Relaxed structures: HfSe2 on CdPSe3

In the stack, the two sheets are strained by up to about 3% to share a cell.

The stack (Cd8Hf13P8Se50), relaxed in r2SCAN+rVV10:
79
Lattice="13.291 0 0 -6.6455 11.5103 0 0 0 24.1595" pbc="T T F"
Se -1.024 1.997 7.021
Se 5.624 1.995 7.024
Se 2.107 3.873 7.018
Se 8.752 3.872 7.023
Se -1.083 5.645 7.022
Se 5.562 5.643 7.024
Se -4.344 7.749 7.019
Se 2.3 7.75 7.022
Se -1.217 9.628 7.023
Se 5.427 9.626 7.022
Se -4.405 11.398 7.022
Se 2.237 11.397 7.019
P 0.002 3.838 7.643
P -3.323 9.59 7.647
P 3.32 9.591 7.646
P 6.646 3.838 7.652
Cd 3.325 1.919 8.714
Cd 9.965 1.918 8.714
Cd 0 7.675 8.715
Cd 6.646 7.672 8.716
Cd 0 -0.001 8.828
Cd 6.646 0 8.833
Cd -3.323 5.757 8.832
Cd 3.323 5.754 8.832
P 0.004 3.839 9.891
P 6.647 3.838 9.904
P -3.323 9.589 9.899
P 3.317 9.591 9.898
Se 1.09 2.024 10.502
Se 7.732 2.032 10.536
Se -2.1 3.808 10.526
Se 4.542 3.8 10.536
Se 1.036 5.678 10.522
Se 7.669 5.682 10.535
Se -2.239 7.782 10.53
Se 4.403 7.788 10.535
Se -5.438 9.548 10.512
Se 1.209 9.561 10.529
Se -2.304 11.43 10.536
Se 4.338 11.442 10.51
Se 7.98 0.462 14.011
Se 4.401 1.356 14.013
Se 0.817 2.239 14.034
Se 10.529 3.116 14.023
Se 6.954 4.005 14.01
Se 3.372 4.895 14.01
Se -0.209 5.777 14.018
Se -3.781 6.661 14.008
Se 5.938 7.547 14.011
Se 2.358 8.432 14.014
Se -1.223 9.32 14.01
Se -4.796 10.21 14.025
Se 4.917 11.087 14.029
Hf 0.311 0.17 15.611
Hf 10.022 1.054 15.606
Hf 6.446 1.941 15.599
Hf 2.867 2.828 15.603
Hf -0.716 3.712 15.607
Hf 8.999 4.598 15.599
Hf 5.422 5.482 15.596
Hf 1.842 6.367 15.601
Hf -1.737 7.254 15.601
Hf 7.979 8.138 15.6
Hf 4.4 9.021 15.603
Hf 0.821 9.909 15.6
Hf -2.754 10.797 15.603
Se 2.36 0.763 17.191
Se 12.065 1.646 17.192
Se 8.485 2.53 17.188
Se 4.912 3.419 17.186
Se 1.333 4.304 17.188
Se -2.25 5.189 17.189
Se 7.467 6.072 17.185
Se 3.889 6.956 17.188
Se 0.309 7.844 17.186
Se -3.268 8.728 17.187
Se 6.445 9.61 17.19
Se 2.864 10.498 17.187
Se -0.71 11.385 17.187
